Relaxed structures from a DFT study of CH3C(N)NCH2 adsorbed on Cu(111)

They can include metastable forms and reference structures, such as a clean host or a free molecule. Learned potentials proposed many of the starting structures, and made any amorphous part.

A slab (C3Cu64H5N2), relaxed in rev-vdW-DF2 with the first 32 atoms held:
74
Lattice="10.2041 0 0 -5.102 8.837 0 0 0 22.5" pbc="T T F"
Cu 1.276 0.736 6
Cu 3.826 0.736 6
Cu 6.378 0.736 6
Cu 8.929 0.736 6
Cu 0 2.946 6
Cu 2.551 2.946 6
Cu 5.102 2.946 6
Cu 7.653 2.946 6
Cu -1.276 5.155 6
Cu 1.275 5.155 6
Cu 3.826 5.155 6
Cu 6.378 5.155 6
Cu -2.551 7.364 6
Cu 0 7.364 6
Cu 2.551 7.364 6
Cu 5.102 7.364 6
Cu 0 0 8.083
Cu 2.551 0 8.083
Cu 5.102 0 8.083
Cu 7.653 0 8.083
Cu -1.276 2.209 8.083
Cu 1.275 2.209 8.083
Cu 3.826 2.209 8.083
Cu 6.378 2.209 8.083
Cu -2.551 4.418 8.083
Cu 0 4.418 8.083
Cu 2.551 4.418 8.083
Cu 5.102 4.418 8.083
Cu -3.827 6.628 8.083
Cu -1.276 6.628 8.083
Cu 1.276 6.628 8.083
Cu 3.826 6.628 8.083
Cu 2.52 1.477 10.135
Cu 5.069 1.487 10.149
Cu 7.625 1.484 10.143
Cu 3.8 3.698 10.141
Cu 6.348 3.698 10.143
Cu -2.578 5.903 10.146
Cu 2.52 5.908 10.142
Cu 5.071 5.92 10.129
Cu -3.862 8.126 10.134
Cu 3.8 8.126 10.13
Cu -0.034 1.524 10.2
Cu -1.296 3.692 10.158
Cu 1.235 3.69 10.152
Cu -0.028 5.915 10.164
Cu -1.285 8.097 10.186
Cu 1.224 8.105 10.185
Cu 1.238 0.755 12.215
Cu 3.784 0.76 12.212
Cu 6.332 0.76 12.205
Cu 8.882 0.754 12.209
Cu 2.551 2.934 12.178
Cu 7.568 2.933 12.185
Cu 5.059 2.961 12.223
Cu -1.418 5.202 12.182
Cu 1.336 5.175 12.157
Cu 3.819 5.173 12.193
Cu 6.306 5.176 12.196
Cu -2.636 7.407 12.196
Cu 2.549 7.403 12.178
Cu 5.059 7.392 12.211
Cu -0.039 2.919 12.388
Cu -0.048 7.396 12.362
N -0.127 4.553 13.467
N 0.154 6.704 14.329
C 0.368 5.293 14.42
H 0.121 8.546 15.226
H 1.357 3.683 15.393
C 0.272 7.472 15.361
C 1.096 4.727 15.603
H 2.013 5.296 15.825
H 0.517 7.09 16.358
H 0.458 4.749 16.503

A slab (C3Cu64H5N2), relaxed in rev-vdW-DF2 with the first 32 atoms held:
74
Lattice="10.2041 0 0 -5.102 8.837 0 0 0 22.5" pbc="T T F"
Cu 1.276 0.736 6
Cu 3.826 0.736 6
Cu 6.378 0.736 6
Cu 8.929 0.736 6
Cu 0 2.946 6
Cu 2.551 2.946 6
Cu 5.102 2.946 6
Cu 7.653 2.946 6
Cu -1.276 5.155 6
Cu 1.275 5.155 6
Cu 3.826 5.155 6
Cu 6.378 5.155 6
Cu -2.551 7.364 6
Cu 0 7.364 6
Cu 2.551 7.364 6
Cu 5.102 7.364 6
Cu 0 0 8.083
Cu 2.551 0 8.083
Cu 5.102 0 8.083
Cu 7.653 0 8.083
Cu -1.276 2.209 8.083
Cu 1.275 2.209 8.083
Cu 3.826 2.209 8.083
Cu 6.378 2.209 8.083
Cu -2.551 4.418 8.083
Cu 0 4.418 8.083
Cu 2.551 4.418 8.083
Cu 5.102 4.418 8.083
Cu -3.827 6.628 8.083
Cu -1.276 6.628 8.083
Cu 1.276 6.628 8.083
Cu 3.826 6.628 8.083
Cu -0.024 1.494 10.134
Cu 2.527 1.497 10.145
Cu 7.616 1.463 10.121
Cu 1.254 3.717 10.128
Cu 2.512 5.917 10.14
Cu -3.855 8.116 10.142
Cu -1.295 8.116 10.143
Cu 3.796 8.101 10.131
Cu 5.091 1.492 10.181
Cu -1.297 3.726 10.158
Cu 3.813 3.693 10.162
Cu 6.348 3.708 10.151
Cu -2.574 5.892 10.199
Cu -0.043 5.909 10.165
Cu 5.101 5.893 10.183
Cu 1.241 8.151 10.203
Cu 7.692 2.906 12.066
Cu 3.752 0.746 12.186
Cu 8.936 0.72 12.163
Cu 1.238 0.765 12.219
Cu 0.009 2.962 12.169
Cu 2.497 2.978 12.202
Cu 4.986 3.007 12.244
Cu 1.236 5.183 12.223
Cu 3.744 5.206 12.207
Cu -2.593 7.429 12.178
Cu -0.037 7.4 12.216
Cu 2.515 7.393 12.215
Cu 5.06 7.394 12.209
Cu 6.297 5.205 12.314
Cu 6.339 0.723 12.433
Cu -1.259 5.226 12.361
N 6.305 2.38 13.511
N 7.195 4.499 14.005
C 7.133 3.129 14.238
C -1.941 5.25 14.421
H -2.145 6.309 14.594
H -1.164 4.801 15.049
H -1.163 2.542 15.068
C 7.97 2.524 15.333
H 7.671 1.48 15.481
H 7.848 3.083 16.274

A slab (C3Cu64H5N2), relaxed in rev-vdW-DF2 with the first 32 atoms held:
74
Lattice="10.2041 0 0 -5.102 8.837 0 0 0 22.5" pbc="T T F"
Cu 1.276 0.736 6
Cu 3.826 0.736 6
Cu 6.378 0.736 6
Cu 8.929 0.736 6
Cu 0 2.946 6
Cu 2.551 2.946 6
Cu 5.102 2.946 6
Cu 7.653 2.946 6
Cu -1.276 5.155 6
Cu 1.275 5.155 6
Cu 3.826 5.155 6
Cu 6.378 5.155 6
Cu -2.551 7.364 6
Cu 0 7.364 6
Cu 2.551 7.364 6
Cu 5.102 7.364 6
Cu 0 0 8.083
Cu 2.551 0 8.083
Cu 5.102 0 8.083
Cu 7.653 0 8.083
Cu -1.276 2.209 8.083
Cu 1.275 2.209 8.083
Cu 3.826 2.209 8.083
Cu 6.378 2.209 8.083
Cu -2.551 4.418 8.083
Cu 0 4.418 8.083
Cu 2.551 4.418 8.083
Cu 5.102 4.418 8.083
Cu -3.827 6.628 8.083
Cu -1.276 6.628 8.083
Cu 1.276 6.628 8.083
Cu 3.826 6.628 8.083
Cu 5.074 1.492 10.141
Cu 7.633 1.491 10.128
Cu -1.301 3.697 10.129
Cu 1.242 3.704 10.136
Cu 3.802 3.705 10.143
Cu 6.356 3.694 10.131
Cu -2.586 5.909 10.144
Cu 5.074 5.912 10.147
Cu -1.302 8.118 10.148
Cu 3.793 8.121 10.14
Cu 0 1.474 10.189
Cu 2.513 1.48 10.174
Cu -0.036 5.935 10.183
Cu 2.521 5.91 10.152
Cu -3.848 8.129 10.173
Cu 1.221 8.108 10.185
Cu 3.856 0.844 12.173
Cu 6.389 0.79 12.186
Cu 8.881 0.757 12.209
Cu -0.037 2.98 12.201
Cu 2.514 3.016 12.176
Cu 5.078 3.003 12.193
Cu 7.621 2.966 12.206
Cu -1.313 5.125 12.184
Cu 1.238 5.186 12.218
Cu 3.784 5.185 12.223
Cu 6.325 5.157 12.188
Cu -2.635 7.306 12.196
Cu 2.517 7.386 12.22
Cu 5.031 7.372 12.191
Cu 1.208 0.766 12.359
Cu -0.002 7.396 12.381
N -1.457 8.114 13.502
N 1.902 0.61 14.318
C 3.253 0.133 14.403
H 0.268 1.448 15.223
H 5.157 0.311 15.332
C 1.289 1.083 15.35
C 4.116 0.574 15.551
H 4.04 1.659 15.721
H 1.752 1.131 16.342
H 3.82 0.061 16.482

A slab (C3Cu64H5N2), relaxed in rev-vdW-DF2 with the first 32 atoms held:
74
Lattice="10.2041 0 0 -5.102 8.837 0 0 0 22.5" pbc="T T F"
Cu 1.276 0.736 6
Cu 3.826 0.736 6
Cu 6.378 0.736 6
Cu 8.929 0.736 6
Cu 0 2.946 6
Cu 2.551 2.946 6
Cu 5.102 2.946 6
Cu 7.653 2.946 6
Cu -1.276 5.155 6
Cu 1.275 5.155 6
Cu 3.826 5.155 6
Cu 6.378 5.155 6
Cu -2.551 7.364 6
Cu 0 7.364 6
Cu 2.551 7.364 6
Cu 5.102 7.364 6
Cu 0 0 8.083
Cu 2.551 0 8.083
Cu 5.102 0 8.083
Cu 7.653 0 8.083
Cu -1.276 2.209 8.083
Cu 1.275 2.209 8.083
Cu 3.826 2.209 8.083
Cu 6.378 2.209 8.083
Cu -2.551 4.418 8.083
Cu 0 4.418 8.083
Cu 2.551 4.418 8.083
Cu 5.102 4.418 8.083
Cu -3.827 6.628 8.083
Cu -1.276 6.628 8.083
Cu 1.276 6.628 8.083
Cu 3.826 6.628 8.083
Cu -0.028 1.482 10.127
Cu -1.308 3.688 10.128
Cu 1.249 3.687 10.127
Cu 3.8 3.708 10.149
Cu 6.352 3.703 10.143
Cu -0.021 5.888 10.116
Cu -1.314 8.128 10.123
Cu 2.542 1.49 10.154
Cu 5.086 1.479 10.179
Cu 7.597 1.475 10.176
Cu -2.575 5.936 10.19
Cu 2.53 5.932 10.178
Cu 5.077 5.907 10.151
Cu -3.829 8.109 10.193
Cu 1.267 8.116 10.183
Cu 3.794 8.111 10.156
Cu -0.081 7.272 12.068
Cu 1.204 0.786 12.193
Cu 3.768 0.829 12.24
Cu 8.918 0.772 12.167
Cu -0.035 2.962 12.205
Cu 2.512 2.983 12.203
Cu 5.063 3.011 12.196
Cu 7.614 2.971 12.198
Cu -1.325 5.103 12.18
Cu 1.251 5.137 12.176
Cu 3.793 5.181 12.236
Cu 6.338 5.178 12.22
Cu 5.08 7.381 12.222
Cu 6.343 0.808 12.321
Cu -2.611 7.353 12.441
Cu 2.574 7.36 12.364
N -1.194 8.225 13.521
N 1.072 8.566 14.041
C -0.135 7.906 14.259
C 2.256 8.018 14.442
H 3.082 8.719 14.582
H 0.334 5.961 15.077
H 2.271 7.12 15.067
C -0.23 6.87 15.348
H -1.279 6.592 15.492
H 0.186 7.254 16.293

A slab (C3Cu64H5N2), relaxed in rev-vdW-DF2 with the first 32 atoms held:
74
Lattice="10.2041 0 0 -5.102 8.837 0 0 0 22.5" pbc="T T F"
Cu 1.276 0.736 6
Cu 3.826 0.736 6
Cu 6.378 0.736 6
Cu 8.929 0.736 6
Cu 0 2.946 6
Cu 2.551 2.946 6
Cu 5.102 2.946 6
Cu 7.653 2.946 6
Cu -1.276 5.155 6
Cu 1.275 5.155 6
Cu 3.826 5.155 6
Cu 6.378 5.155 6
Cu -2.551 7.364 6
Cu 0 7.364 6
Cu 2.551 7.364 6
Cu 5.102 7.364 6
Cu 0 0 8.083
Cu 2.551 0 8.083
Cu 5.102 0 8.083
Cu 7.653 0 8.083
Cu -1.276 2.209 8.083
Cu 1.275 2.209 8.083
Cu 3.826 2.209 8.083
Cu 6.378 2.209 8.083
Cu -2.551 4.418 8.083
Cu 0 4.418 8.083
Cu 2.551 4.418 8.083
Cu 5.102 4.418 8.083
Cu -3.827 6.628 8.083
Cu -1.276 6.628 8.083
Cu 1.276 6.628 8.083
Cu 3.826 6.628 8.083
Cu -0.032 1.493 10.137
Cu -1.303 3.695 10.135
Cu 1.239 3.694 10.133
Cu 3.795 3.693 10.142
Cu 6.352 3.7 10.147
Cu -2.577 5.907 10.147
Cu 2.52 5.904 10.14
Cu -3.853 8.12 10.143
Cu 3.801 8.119 10.145
Cu 2.542 1.478 10.179
Cu 5.073 1.483 10.158
Cu 7.605 1.481 10.173
Cu -0.033 5.93 10.174
Cu 5.073 5.909 10.153
Cu -1.293 8.124 10.173
Cu 1.245 8.117 10.15
Cu 1.215 0.761 12.206
Cu 6.381 0.776 12.244
Cu 8.902 0.756 12.206
Cu -0.043 2.965 12.211
Cu 2.494 2.991 12.207
Cu 5.067 3.01 12.182
Cu 7.62 2.974 12.207
Cu -1.324 5.154 12.196
Cu 1.249 5.154 12.196
Cu 3.792 5.174 12.222
Cu 6.34 5.177 12.222
Cu -2.621 7.366 12.182
Cu 2.556 7.359 12.185
Cu 5.068 7.385 12.222
Cu 3.726 0.824 12.302
Cu -0.018 7.314 12.275
N -0.112 8.822 13.515
H 0.299 6.242 14.742
C 5.186 0.058 14.806
H 4.603 2.086 15.166
C 1.076 6.82 15.275
N 0.999 8.084 15.446
H 3.443 0.871 15.727
C 4.519 1.101 15.653
H 1.926 6.273 15.694
H 4.953 1.138 16.659
